Relaxed point defects in BInCdO4 (Pnma)

Each is one defect in a periodic cell, named by the atoms that it adds and removes. Nearby atoms may have rearranged, and its site needn't be the most stable one. Unless it was free, the lattice is the bulk crystal's, which may come from another functional.

Cd in place of one In atom (B12Cd13In11O48, charge -1), loosely relaxed in r2SCAN:
84
Lattice="0 0 9.5614 10.1675 0 0 0 10.2541 0" pbc="T T T"
O 2.597 0.851 0.02
O 7.58 2.565 0.023
O 7.587 5.977 0.03
O 7.578 9.393 0.023
In 3.923 2.56 0.735
In 3.906 5.977 0.691
In 3.918 9.396 0.73
O 5.165 0.849 1.12
O 9.653 2.562 1.126
O 5.147 4.283 1.137
O 5.147 7.676 1.132
O 9.655 9.393 1.117
B 8.304 2.566 1.227
B 8.293 5.979 1.24
O 9.643 5.981 1.183
B 8.305 9.39 1.224
Cd 0.905 0.851 1.588
Cd 0.901 4.269 1.565
Cd 0.904 7.689 1.569
O 2.507 2.599 2.332
O 2.535 5.978 2.328
O 2.513 9.356 2.333
O 7.631 2.574 2.438
O 7.601 5.978 2.443
O 7.636 9.381 2.438
Cd 6.024 0.852 3.177
Cd 6 4.274 3.199
Cd 6.003 7.685 3.193
O 4.589 2.548 3.49
B 3.232 2.624 3.521
B 3.214 5.979 3.536
B 3.235 9.331 3.524
O 4.592 9.409 3.503
O 10.154 0.849 3.589
O 0.033 4.278 3.611
O 4.569 5.982 3.606
O 0.033 7.679 3.615
In 9 2.557 4.096
In 8.988 5.977 4.079
In 8.998 9.398 4.1
O 2.587 2.724 4.74
O 2.501 5.976 4.739
O 2.585 9.23 4.741
O 7.633 0.852 4.814
O 7.639 4.289 4.808
O 7.637 7.669 4.808
In 1.171 4.27 5.448
Cd 1.191 0.852 5.501
In 1.17 7.683 5.453
O 10.054 2.654 5.929
O 10.114 5.976 5.91
O 10.056 9.302 5.931
O 5.581 0.854 5.988
B 6.935 0.852 6.027
O 5.576 4.256 5.954
B 6.931 4.278 6.018
O 5.579 7.698 5.963
B 6.934 7.678 6.02
Cd 4.134 2.56 6.404
Cd 4.156 5.977 6.358
Cd 4.138 9.398 6.399
O 2.52 4.302 7.124
O 2.526 7.653 7.123
O 2.644 0.852 7.175
O 7.638 0.852 7.224
O 7.617 4.291 7.222
O 7.623 7.665 7.222
Cd 9.283 2.554 7.986
Cd 9.248 5.977 7.957
Cd 9.286 9.401 7.991
B 1.92 0.852 8.343
B 1.86 4.29 8.338
B 1.862 7.665 8.336
O 0.561 0.853 8.404
O 5.027 2.569 8.444
O 5.028 5.977 8.415
O 0.511 7.662 8.444
O 5.028 9.387 8.442
O 0.508 4.291 8.452
In 6.259 0.852 8.841
In 6.261 4.272 8.862
In 6.264 7.682 8.856
O 2.598 4.274 9.532
O 2.597 7.681 9.531

B in place of one O atom (B13Cd12In12O47, charge +1), loosely relaxed in r2SCAN:
84
Lattice="0 0 9.5614 10.1675 0 0 0 10.2541 0" pbc="T T T"
O 7.598 6.028 0.025
O 2.613 7.622 0.004
O 2.466 0.914 0.098
O 7.55 2.555 0.06
In 3.833 2.6 0.636
In 3.951 5.962 0.654
O 9.92 9.463 0.734
In 3.968 9.369 0.896
O 9.715 6.003 1.041
B 8.501 9.412 0.977
O 9.683 2.576 1.053
O 5.157 4.252 1.054
O 5.073 0.922 1.205
B 8.318 2.568 1.23
B 8.353 5.987 1.199
O 5.2 7.638 1.168
Cd 0.917 4.297 1.678
Cd 1.026 7.585 1.693
Cd 1.004 0.973 1.798
O 7.99 9.346 2.224
O 2.576 2.635 2.391
O 2.648 5.945 2.358
O 7.719 5.923 2.429
O 2.4 9.359 2.374
O 7.698 2.575 2.464
Cd 6.083 4.285 3.075
Cd 5.891 0.952 3.222
Cd 5.997 7.631 3.221
O 4.537 9.354 3.314
B 3.197 9.354 3.52
B 3.237 2.626 3.61
B 3.276 5.926 3.593
O 0.052 7.632 3.63
O 0.01 0.861 3.701
O 4.578 2.751 3.722
O 0.054 4.237 3.739
O 4.628 5.904 3.751
In 8.983 9.355 4.064
In 8.948 2.541 4.198
In 8.982 5.958 4.154
O 7.558 0.772 4.746
O 2.497 2.479 4.802
O 7.639 4.256 4.85
O 2.505 5.948 4.764
O 7.637 7.683 4.767
O 2.609 9.36 4.781
In 1.223 7.664 5.434
In 1.217 0.797 5.495
O 5.34 0.784 5.599
In 1.151 4.255 5.612
B 6.673 0.824 5.845
O 10.131 9.338 5.834
O 5.563 7.795 5.882
O 10.131 2.484 6.006
O 10.132 6.021 5.967
B 6.915 7.731 5.989
B 7.061 4.255 6.126
O 5.711 4.252 6.258
Cd 4.255 5.98 6.31
Cd 4.199 2.579 6.353
Cd 4.112 9.395 6.541
O 7.202 0.949 7.089
O 2.663 4.251 7.12
O 2.524 7.59 7.145
O 7.601 7.717 7.178
O 2.308 0.571 7.314
O 7.829 4.268 7.281
Cd 9.015 10.108 7.575
Cd 9.263 6.125 7.997
Cd 9.396 2.58 8.14
O 0.563 4.369 8.205
B 1.915 4.305 8.291
O 4.986 2.531 8.411
O 5.066 6.029 8.393
B 1.951 7.761 8.363
O 0.574 8.076 8.469
B 1.817 0.296 8.583
O 4.997 9.414 8.563
In 6.25 4.263 8.742
In 6.299 7.72 8.875
In 6.225 0.885 8.975
B 0.49 9.467 8.973
O 2.523 4.302 9.548
O 7.65 9.44 9.459

B in place of one O atom (B13Cd12In12O47, charge +3), relaxed in r2SCAN:
84
Lattice="0 0 9.5614 10.1675 0 0 0 10.2541 0" pbc="T T T"
O 7.589 2.497 0.028
O 7.584 6.023 0.031
O 2.58 7.609 0.012
O 2.527 0.904 0.125
In 3.892 2.599 0.648
O 9.89 9.75 0.612
In 3.914 5.918 0.682
In 4.007 9.403 0.939
B 8.5 9.481 0.916
O 9.731 2.563 0.969
O 9.718 6.038 0.997
O 5.181 4.249 1.062
O 5.158 0.92 1.19
B 8.368 2.547 1.195
B 8.353 6.01 1.204
O 5.138 7.624 1.214
Cd 0.898 4.289 1.685
Cd 1.058 7.535 1.751
Cd 1.074 1.077 1.865
O 8.017 9.43 2.154
O 7.764 2.586 2.433
O 2.648 2.658 2.402
O 2.592 5.915 2.36
O 7.738 5.954 2.437
O 2.382 9.363 2.379
Cd 6.098 4.26 3.069
Cd 5.937 0.952 3.238
Cd 5.906 7.595 3.259
O 4.521 9.42 3.335
B 3.179 9.391 3.53
B 3.271 2.625 3.639
B 3.239 5.893 3.591
O 0.019 7.679 3.631
O 0.026 0.877 3.704
O 4.585 5.825 3.716
O 4.616 2.692 3.805
O 0.06 4.265 3.766
In 8.976 9.403 4.011
In 8.962 2.573 4.196
In 8.965 5.973 4.17
O 7.611 0.807 4.76
O 2.487 2.51 4.805
O 7.63 4.272 4.847
O 2.475 5.97 4.765
O 7.615 7.745 4.757
O 2.591 9.393 4.795
In 1.233 7.673 5.402
In 1.225 0.848 5.49
In 1.131 4.274 5.653
O 5.465 7.74 5.74
O 5.489 0.774 5.809
B 6.83 0.838 5.934
B 6.803 7.68 5.91
O 10.147 9.379 5.852
O 10.106 2.473 6.043
O 10.099 6.082 6.006
B 7.035 4.279 6.112
Cd 4.217 2.586 6.324
O 5.695 4.285 6.259
Cd 4.192 5.951 6.331
Cd 4.129 9.392 6.522
O 2.689 4.25 7.12
O 7.422 7.572 7.142
O 7.487 0.918 7.154
O 2.474 7.625 7.15
O 2.297 0.683 7.319
O 7.803 4.276 7.274
Cd 8.737 9.333 7.381
Cd 9.248 5.977 8.043
Cd 9.254 2.63 8.054
O 0.583 4.312 8.152
B 1.938 4.27 8.287
O 5.004 2.515 8.392
O 4.997 6.01 8.415
B 1.962 7.789 8.375
B 1.853 0.448 8.575
O 0.594 8.274 8.562
O 5.006 9.389 8.556
In 6.22 4.267 8.733
In 6.235 0.873 8.906
In 6.228 7.649 8.942
B 0.581 9.56 9.093
O 7.705 9.355 9.359
O 2.515 4.259 9.554

B in place of one O atom (B13Cd12In12O47, charge +5), loosely relaxed in r2SCAN:
84
Lattice="0 0 9.5614 10.1675 0 0 0 10.2541 0" pbc="T T T"
O 7.68 2.54 0.027
O 7.606 5.981 0.026
O 7.698 9.438 0.033
O 2.459 0.848 0.277
B 9.959 0.887 0.465
In 3.946 2.596 0.704
In 3.883 5.979 0.694
In 3.954 9.362 0.718
O 9.716 2.078 1.132
O 5.142 4.278 1.14
O 5.146 7.676 1.148
O 5.13 0.856 1.189
B 8.29 2.442 1.233
B 8.291 5.974 1.24
O 9.658 5.967 1.204
B 8.286 9.55 1.248
O 9.693 9.985 1.186
Cd 0.948 4.317 1.567
Cd 0.942 7.628 1.558
Cd 1.496 0.843 2.345
O 2.491 5.974 2.303
O 7.725 2.559 2.442
O 7.711 9.381 2.447
O 2.626 2.655 2.462
O 7.614 5.973 2.451
O 2.619 9.283 2.466
Cd 5.966 4.356 3.181
Cd 5.968 7.599 3.188
Cd 5.925 0.856 3.265
B 3.177 5.976 3.514
O 0.032 4.175 3.598
O 4.515 5.978 3.605
O 0.026 7.781 3.586
B 3.322 2.589 3.676
O 4.656 9.334 3.747
B 3.325 9.357 3.676
O 4.653 2.63 3.769
In 9.011 5.976 4.036
In 8.797 2.715 4.224
In 8.793 9.24 4.225
O 2.446 5.978 4.72
O 7.741 0.853 4.777
O 2.546 2.437 4.84
O 7.602 4.338 4.827
O 7.603 7.613 4.833
O 2.556 9.498 4.847
In 1.194 4.279 5.431
In 1.197 7.677 5.417
In 1.338 0.845 5.703
O 10.151 2.438 5.793
O 10.149 9.511 5.791
O 5.648 0.845 5.892
O 10.103 5.982 5.881
B 6.985 0.851 6.008
B 6.893 4.346 6.049
O 5.558 4.352 6.011
O 5.553 7.617 6.005
B 6.889 7.617 6.053
Cd 4.262 2.607 6.408
Cd 4.073 5.983 6.407
Cd 4.251 9.352 6.431
O 2.482 4.202 7.108
O 2.453 7.748 7.118
O 7.671 0.855 7.213
O 7.619 4.315 7.233
O 7.614 7.656 7.238
O 2.4 0.835 7.452
Cd 9.098 2.687 7.737
Cd 9.104 9.279 7.743
Cd 9.314 5.987 8.008
B 1.819 4.174 8.323
B 1.812 7.785 8.343
O 5.077 2.547 8.445
O 0.453 4.148 8.434
O 4.979 5.983 8.441
O 0.447 7.828 8.495
O 5.082 9.41 8.457
B 1.802 0.844 8.645
O 0.353 0.854 8.764
In 6.261 0.854 8.877
In 6.245 4.318 8.871
In 6.25 7.643 8.883
O 2.547 4.185 9.527
O 2.561 7.767 9.533

B in place of one O atom (B13Cd12In12O47, charge -1), loosely relaxed in r2SCAN:
84
Lattice="0 0 9.5614 10.1675 0 0 0 10.2541 0" pbc="T T T"
B 2.179 0.857 0.005
O 7.53 2.547 0.04
O 7.529 9.417 0.041
O 7.635 5.981 0.058
In 3.68 2.574 0.497
In 3.68 9.392 0.495
In 3.912 5.982 0.828
O 5.003 0.854 1
O 9.631 2.54 1.065
O 5.068 4.184 1.134
O 5.068 7.781 1.133
O 9.63 9.425 1.064
B 8.281 2.537 1.219
B 8.28 9.427 1.219
B 8.237 5.982 1.311
O 9.584 5.983 1.454
Cd 0.905 4.237 1.592
Cd 0.905 7.727 1.591
Cd 0.995 0.856 1.781
O 2.713 2.924 2.428
O 2.367 5.983 2.356
O 2.712 9.042 2.426
O 7.646 2.52 2.454
O 7.462 5.982 2.473
O 7.646 9.443 2.455
Cd 5.985 0.855 2.98
Cd 5.933 4.244 3.197
Cd 5.933 7.719 3.198
O 4.489 5.982 3.368
B 3.133 5.982 3.501
B 3.302 2.684 3.613
B 3.301 9.279 3.612
O 0.015 0.854 3.664
O 0.025 4.208 3.652
O 0.025 7.756 3.652
O 4.648 2.482 3.828
O 4.647 9.481 3.827
In 9.018 5.981 3.966
In 8.944 2.562 4.17
In 8.944 9.402 4.172
O 2.506 2.635 4.773
O 7.676 4.264 4.808
O 2.543 5.98 4.766
O 7.676 7.701 4.808
O 2.506 9.325 4.772
O 7.658 0.855 4.858
In 1.236 0.855 5.407
In 1.167 4.268 5.467
In 1.168 7.694 5.469
O 5.589 4.416 5.847
O 10.094 5.982 5.84
O 5.589 7.545 5.847
O 10.15 2.518 5.978
B 6.935 4.331 5.998
B 6.935 7.632 5.998
O 10.151 9.445 5.978
B 7.113 0.854 6.141
Cd 4.319 2.609 6.241
Cd 4.319 9.352 6.24
O 5.773 0.854 6.295
Cd 4.096 5.981 6.511
O 2.838 0.852 6.797
O 2.498 4.317 7.124
O 2.498 7.644 7.124
O 7.579 4.29 7.22
O 7.579 7.673 7.219
O 7.874 0.854 7.311
Cd 9.159 5.982 7.857
B 2.306 0.852 8.014
Cd 9.357 2.528 8.095
Cd 9.357 9.433 8.095
O 5.043 2.635 8.329
B 1.807 4.381 8.323
B 1.808 7.582 8.323
O 5.043 9.327 8.33
O 0.944 0.855 8.373
O 0.444 4.337 8.371
O 0.445 7.625 8.372
O 5.051 5.982 8.508
In 6.175 0.855 8.744
In 6.251 4.267 8.924
In 6.252 7.696 8.924
O 2.5 4.472 9.518
O 2.501 7.495 9.518

B in place of one O atom (B13Cd12In12O47, charge -3), loosely relaxed in r2SCAN:
84
Lattice="0 0 9.5614 10.1675 0 0 0 10.2541 0" pbc="T T T"
O 2.566 4.314 0.007
O 2.555 7.648 0.007
O 7.567 5.98 0.06
In 3.892 2.582 0.706
In 3.889 5.981 0.733
In 3.891 9.379 0.698
O 9.463 9.062 0.844
O 9.46 2.887 0.856
O 5.103 0.852 1.087
B 8.145 2.707 1.12
O 5.146 7.661 1.144
B 8.149 9.248 1.115
O 5.144 4.302 1.153
O 9.657 5.985 1.154
Cd 0.65 0.849 1.307
B 8.31 5.981 1.257
Cd 0.907 4.23 1.663
Cd 0.911 7.735 1.676
O 7.547 2.704 2.355
O 2.714 2.886 2.387
O 2.53 5.982 2.368
O 2.723 9.073 2.387
O 7.558 9.25 2.353
O 7.628 5.978 2.466
Cd 6.116 0.851 3.048
Cd 6.015 4.27 3.216
Cd 6.018 7.69 3.207
B 0.205 0.857 3.385
B 3.353 2.755 3.59
B 3.198 5.982 3.575
O 4.565 5.984 3.64
B 3.355 9.203 3.593
O 4.693 2.494 3.689
O 0.067 4.372 3.684
O 0.064 7.593 3.691
O 4.696 9.461 3.701
In 9.087 2.538 4.008
In 9.086 9.429 4.011
In 8.976 5.98 4.14
O 7.441 0.836 4.842
O 2.664 2.914 4.781
O 7.69 4.254 4.832
O 2.498 5.979 4.777
O 7.685 7.702 4.829
O 2.66 9.047 4.78
In 1.182 0.856 5.341
In 1.155 4.29 5.547
In 1.153 7.672 5.557
O 10.143 2.619 6.042
O 5.624 4.292 5.963
B 6.978 4.278 6.03
O 10.083 5.978 5.991
O 5.627 7.666 5.981
B 6.981 7.679 6.032
O 10.139 9.349 6.036
B 6.932 0.848 6.102
Cd 4.165 5.979 6.346
Cd 4.158 9.368 6.347
O 5.577 0.857 6.353
Cd 4.154 2.595 6.356
O 2.462 0.855 7.062
O 7.731 0.852 7.244
O 7.632 4.301 7.249
O 2.603 4.351 7.159
O 2.619 7.614 7.157
O 7.644 7.658 7.248
Cd 9.255 2.589 8.026
Cd 9.254 9.372 8.022
Cd 9.263 5.978 8.062
B 1.883 0.854 8.31
B 1.895 4.337 8.342
O 0.555 7.631 8.321
B 1.899 7.624 8.335
O 4.922 2.636 8.415
O 0.551 4.328 8.356
O 5.006 5.978 8.425
O 4.922 9.328 8.41
O 0.537 0.852 8.55
In 6.124 0.854 8.714
In 6.216 7.677 8.842
In 6.218 4.285 8.855
O 2.67 0.853 9.466
O 7.371 2.523 9.525
O 7.37 9.437 9.525

B in place of one O atom (B13Cd12In12O47, charge +2, atomic moments summing to 0.6 μB), loosely relaxed in r2SCAN:
84
Lattice="0 0 9.5614 10.1675 0 0 0 10.2541 0" pbc="T T T"
O 7.567 2.548 0.035
O 7.605 6.054 0.02
O 2.622 7.63 0.006
O 2.454 0.906 0.098
In 3.834 2.605 0.643
In 3.946 5.954 0.664
O 9.91 9.503 0.731
In 3.982 9.381 0.909
O 9.705 2.545 0.981
O 9.724 5.991 1.024
B 8.493 9.449 0.975
O 5.168 4.251 1.052
O 5.083 0.932 1.209
B 8.343 2.558 1.204
B 8.36 5.997 1.197
O 5.19 7.64 1.178
Cd 0.91 4.275 1.693
Cd 1.043 7.56 1.706
Cd 1.031 0.997 1.823
O 7.97 9.388 2.21
O 2.595 2.645 2.398
O 7.738 2.584 2.442
O 2.636 5.931 2.355
O 7.729 5.934 2.426
O 2.408 9.355 2.383
Cd 6.084 4.272 3.07
Cd 5.897 0.949 3.239
Cd 5.972 7.609 3.229
O 4.544 9.37 3.338
B 3.202 9.36 3.532
B 3.243 2.626 3.624
B 3.267 5.91 3.591
O 0.042 7.636 3.624
O 0.006 0.869 3.698
O 4.617 5.878 3.744
O 4.585 2.731 3.763
O 0.057 4.231 3.767
In 8.993 9.361 4.035
In 8.95 2.545 4.206
In 8.984 5.956 4.154
O 7.588 0.799 4.76
O 2.486 2.489 4.807
O 7.633 4.26 4.844
O 2.494 5.942 4.76
O 7.634 7.706 4.762
O 2.611 9.365 4.793
In 1.239 7.65 5.405
In 1.222 0.81 5.474
In 1.133 4.248 5.647
O 5.413 0.791 5.694
O 10.157 9.338 5.819
B 6.75 0.867 5.893
O 5.546 7.769 5.866
O 10.114 2.453 6.036
O 10.118 6.038 5.98
B 6.893 7.742 5.966
B 7.05 4.273 6.116
Cd 4.203 2.589 6.335
O 5.707 4.265 6.262
Cd 4.234 5.969 6.308
Cd 4.119 9.395 6.533
O 7.329 1.019 7.129
O 2.682 4.253 7.118
O 2.51 7.591 7.144
O 7.577 7.762 7.17
O 2.268 0.587 7.314
O 7.819 4.302 7.275
Cd 8.857 9.712 7.475
Cd 9.279 6.072 8.026
Cd 9.292 2.612 8.077
O 0.575 4.333 8.158
B 1.928 4.29 8.286
O 4.978 2.536 8.409
O 5.05 6.036 8.398
B 1.968 7.761 8.367
O 0.592 8.118 8.509
B 1.783 0.355 8.574
O 5.004 9.417 8.558
In 6.232 4.274 8.729
In 6.275 7.709 8.89
In 6.218 0.896 8.962
B 0.476 9.477 9.016
O 7.667 9.464 9.436
O 2.512 4.296 9.551

B in place of one O atom (B13Cd12In12O47, charge +4, atomic moments summing to 0.6 μB), loosely relaxed in r2SCAN:
84
Lattice="0 0 9.5614 10.1675 0 0 0 10.2541 0" pbc="T T T"
O 7.646 2.551 0.011
O 7.605 5.981 0.044
O 7.648 9.41 0.013
O 2.428 0.852 0.261
B 9.976 0.867 0.409
In 3.911 2.572 0.717
In 3.892 5.979 0.725
In 3.912 9.387 0.729
O 9.692 2.054 1.06
O 9.676 9.949 1.079
O 5.143 0.855 1.16
B 8.285 2.43 1.202
O 5.134 4.261 1.154
O 9.653 5.972 1.236
O 5.133 7.697 1.162
B 8.28 9.542 1.208
B 8.29 5.977 1.26
Cd 0.952 4.305 1.577
Cd 0.947 7.647 1.572
O 2.485 5.977 2.322
O 7.749 2.561 2.424
O 7.741 9.389 2.426
O 2.621 2.618 2.461
O 7.603 5.978 2.468
O 2.609 9.338 2.462
Cd 1.276 0.853 2.585
Cd 5.955 0.854 3.23
Cd 5.986 4.333 3.197
Cd 5.983 7.624 3.206
B 3.191 5.977 3.52
O 0.053 4.198 3.601
O 4.532 5.976 3.569
O 0.049 7.759 3.595
B 3.33 2.592 3.66
O 4.667 2.601 3.739
B 3.326 9.365 3.657
O 4.663 9.363 3.721
In 9.01 5.977 4.048
In 8.88 2.66 4.188
In 8.876 9.295 4.188
O 2.482 5.98 4.739
O 7.723 0.852 4.782
O 7.643 4.286 4.83
O 7.644 7.667 4.833
O 2.578 2.51 4.852
O 2.581 9.441 4.854
In 1.21 4.287 5.44
In 1.212 7.672 5.431
In 1.322 0.85 5.628
O 10.166 2.479 5.841
O 10.163 9.477 5.839
O 5.643 0.848 5.935
O 10.108 5.982 5.891
B 6.982 0.851 6.013
B 6.908 4.327 6.035
O 5.569 4.351 5.967
O 5.565 7.617 5.956
B 6.903 7.636 6.036
Cd 4.251 2.613 6.407
Cd 4.092 5.983 6.428
Cd 4.242 9.347 6.42
O 2.471 4.245 7.138
O 2.453 7.712 7.143
O 7.677 0.853 7.216
O 7.602 4.315 7.239
O 7.594 7.65 7.241
O 2.401 0.844 7.402
Cd 9.102 2.697 7.752
Cd 9.103 9.264 7.753
Cd 9.3 5.984 8.008
O 5.045 2.558 8.445
B 1.814 4.205 8.352
B 1.809 7.756 8.363
O 0.449 4.169 8.482
O 4.987 5.983 8.461
O 0.444 7.801 8.517
O 5.044 9.399 8.453
B 1.813 0.85 8.606
O 0.36 0.854 8.704
In 6.229 0.852 8.841
In 6.239 4.309 8.889
In 6.242 7.653 8.9
O 2.552 4.208 9.548
O 2.559 7.747 9.551

B in place of one O atom (B13Cd12In12O47, charge -2, atomic moments summing to 0.7 μB), relaxed in r2SCAN:
84
Lattice="0 0 9.5614 10.1675 0 0 0 10.2541 0" pbc="T T T"
O 7.393 2.529 0.004
O 7.583 5.978 0.054
In 3.891 2.585 0.701
In 3.883 5.981 0.718
In 3.887 9.376 0.698
O 9.503 2.853 0.877
O 9.505 9.121 0.882
O 5.093 0.852 1.092
B 8.188 2.678 1.147
O 5.14 7.663 1.146
B 8.185 9.281 1.143
O 5.14 4.3 1.155
O 9.663 5.985 1.179
Cd 0.673 0.871 1.276
B 8.313 5.979 1.255
Cd 0.92 4.239 1.67
Cd 0.918 7.732 1.675
O 7.61 2.641 2.4
O 2.709 2.88 2.389
O 2.521 5.982 2.354
O 2.711 9.09 2.392
O 7.594 9.301 2.39
O 7.62 5.974 2.461
Cd 6.074 0.848 3.059
Cd 6.003 4.272 3.213
Cd 6.008 7.684 3.202
B 0.296 0.835 3.375
B 3.346 2.745 3.592
B 3.186 5.981 3.566
O 4.55 5.984 3.646
B 3.347 9.214 3.596
O 4.689 2.503 3.703
O 0.022 4.279 3.68
O 0.028 7.662 3.687
O 4.691 9.45 3.714
In 9.002 2.496 4.093
In 8.985 5.976 4.104
In 9.013 9.457 4.084
O 2.645 2.872 4.783
O 7.676 4.247 4.831
O 2.468 5.977 4.759
O 7.675 7.717 4.828
O 2.641 9.085 4.785
O 7.472 0.883 4.851
In 1.254 0.846 5.336
In 1.149 4.276 5.534
In 1.145 7.676 5.547
O 10.074 5.972 5.947
O 10.118 2.572 5.981
O 5.619 4.303 5.976
B 6.97 4.278 6.036
O 5.625 7.654 5.993
B 6.977 7.682 6.037
O 10.126 9.381 5.997
B 6.936 0.868 6.119
O 5.588 0.854 6.329
Cd 4.154 5.978 6.343
Cd 4.17 2.603 6.358
Cd 4.174 9.356 6.352
O 2.485 0.855 7.063
O 2.602 4.336 7.138
O 2.611 7.62 7.141
O 7.652 7.672 7.249
O 7.73 0.863 7.259
O 7.639 4.285 7.25
Cd 9.248 2.584 8.015
Cd 9.254 5.977 8.03
Cd 9.254 9.378 8.021
B 1.886 0.857 8.301
O 0.536 4.309 8.29
B 1.884 4.324 8.316
O 0.54 7.642 8.282
B 1.888 7.634 8.317
O 4.943 2.626 8.419
O 5.006 5.977 8.429
O 4.941 9.336 8.416
O 0.535 0.86 8.518
In 6.139 0.853 8.747
In 6.224 7.674 8.849
In 6.227 4.286 8.861
O 2.657 0.855 9.467
O 2.541 4.308 9.549
O 2.538 7.658 9.553
O 7.398 9.43 9.555

In in place of one O atom (B12Cd12In13O47, charge +1), loosely relaxed in r2SCAN:
84
Lattice="0 0 9.5614 10.1675 0 0 0 10.2541 0" pbc="T T T"
O 2.557 7.715 0.041
O 7.525 9.4 0.043
O 7.607 2.532 0.072
O 2.525 4.226 0.063
O 7.522 5.956 0.076
Cd 0.28 1.075 0.519
In 3.889 9.402 0.621
In 3.882 2.54 0.663
In 3.883 5.975 0.79
O 5.085 0.842 1.132
O 9.618 6.009 1.118
O 5.102 7.711 1.132
O 5.083 4.234 1.174
O 9.561 9.283 1.193
B 8.273 5.979 1.262
B 8.216 9.331 1.257
B 8.047 2.658 1.384
Cd 0.878 4.32 1.62
Cd 0.879 7.689 1.601
O 9.358 2.846 1.671
O 2.43 6.009 2.363
O 2.685 9.42 2.433
O 7.258 2.545 2.515
O 2.688 2.558 2.476
O 7.627 5.975 2.487
O 7.559 9.376 2.482
In 1.284 0.83 2.861
Cd 5.957 0.807 3.216
Cd 6.017 7.616 3.159
Cd 5.913 4.323 3.267
O 4.503 6.009 3.512
B 3.151 5.999 3.553
B 3.378 9.208 3.634
B 3.35 2.703 3.695
O 0.07 4.387 3.676
O 0.032 7.696 3.662
O 4.722 9.321 3.72
O 4.684 2.543 3.813
In 8.888 2.761 3.973
In 8.884 9.274 4.145
In 8.975 6.01 4.16
O 7.916 0.875 4.799
O 2.617 2.903 4.841
O 2.5 5.977 4.784
O 2.665 8.994 4.78
O 7.638 4.344 4.851
O 7.613 7.655 4.864
In 1.178 4.321 5.503
In 1.191 7.654 5.521
In 1.069 0.864 5.592
O 5.789 0.807 5.841
O 10.028 2.618 5.764
O 10.06 9.344 5.899
B 7.124 0.85 5.982
B 6.903 4.346 6.049
O 5.561 4.369 5.952
O 10.089 5.996 6.016
O 5.581 7.534 6.053
B 6.92 7.607 6.088
Cd 4.31 2.536 6.309
Cd 4.294 9.347 6.296
Cd 4.038 5.948 6.486
O 2.779 0.82 6.872
O 7.721 0.859 7.245
O 2.415 4.307 7.233
O 2.509 7.658 7.201
O 7.573 4.311 7.262
O 7.633 7.648 7.276
Cd 9.1 2.663 7.753
O 0.698 0.898 7.938
Cd 9.172 9.298 7.925
B 2.099 0.85 8.061
Cd 9.294 5.962 8.109
O 5.07 2.56 8.398
B 1.776 4.214 8.434
B 1.839 7.7 8.393
O 5.064 9.391 8.375
O 4.955 5.954 8.498
O 0.481 7.731 8.488
O 0.414 4.113 8.576
In 6.25 0.842 8.869
In 6.215 4.287 8.916
In 6.204 7.646 8.865
O 2.7 0.846 9.289

In in place of one O atom (B12Cd12In13O47, charge +3), loosely relaxed in r2SCAN:
84
Lattice="0 0 9.5614 10.1675 0 0 0 10.2541 0" pbc="T T T"
O 2.592 7.724 0.014
O 7.708 2.57 0.119
O 2.519 4.173 0.083
O 7.539 5.962 0.054
O 7.809 9.551 0.063
Cd 0.459 1.737 0.283
In 3.92 9.392 0.627
In 3.885 6.013 0.745
In 3.948 2.536 0.891
O 9.641 5.953 1.071
O 5.168 7.717 1.074
O 5.141 0.785 1.193
O 5.078 4.32 1.221
B 8.283 5.98 1.241
O 9.895 9.791 1.205
B 8.495 9.603 1.266
B 8.073 2.562 1.449
Cd 0.845 7.676 1.516
Cd 0.936 4.381 1.724
O 9.41 2.429 1.831
O 2.203 2.271 2.372
O 2.486 6.008 2.369
O 2.667 9.412 2.401
O 7.246 2.658 2.541
O 7.664 6.016 2.471
O 7.814 9.464 2.451
In 0.937 0.423 2.832
Cd 6.091 7.691 3.048
Cd 5.897 0.869 3.291
O 4.349 2.589 3.252
Cd 5.821 4.355 3.322
B 3.033 2.485 3.509
B 3.197 6.027 3.565
O 4.537 6.147 3.596
O 0.047 7.698 3.635
B 3.336 9.294 3.628
O 0.02 4.344 3.683
O 4.679 9.296 3.77
In 8.85 2.714 4.031
In 8.963 6.013 4.169
In 8.884 9.292 4.252
O 7.818 0.887 4.793
O 2.521 2.552 4.795
O 2.506 5.918 4.788
O 2.55 9.268 4.779
O 7.631 4.351 4.857
O 7.587 7.678 4.856
In 1.192 4.251 5.464
In 1.213 7.633 5.484
In 1.202 0.817 5.654
O 5.666 0.983 5.728
O 10.082 2.513 5.742
O 5.484 4.27 5.79
O 10.14 9.351 5.924
B 6.997 0.929 5.951
B 6.825 4.317 6.001
O 10.121 5.941 6.019
B 6.983 7.634 6.124
O 5.643 7.57 6.232
Cd 4.356 9.374 6.28
Cd 4.203 2.586 6.492
Cd 4.086 5.957 6.453
O 2.877 0.755 7.012
O 7.593 0.904 7.203
O 2.389 4.163 7.229
O 7.439 4.314 7.24
O 2.511 7.665 7.165
O 7.756 7.671 7.276
Cd 8.944 2.686 7.582
O 0.744 0.814 7.928
Cd 9.261 9.347 7.938
Cd 9.308 5.944 8.103
B 2.127 0.77 8.15
B 1.86 7.691 8.375
O 5.127 9.434 8.391
O 5.065 2.54 8.549
B 1.785 4.067 8.458
O 4.958 5.924 8.464
O 0.504 7.692 8.529
O 0.42 3.84 8.637
In 6.22 7.64 8.777
In 6.318 0.846 8.959
In 6.214 4.281 8.997
O 2.576 0.848 9.452
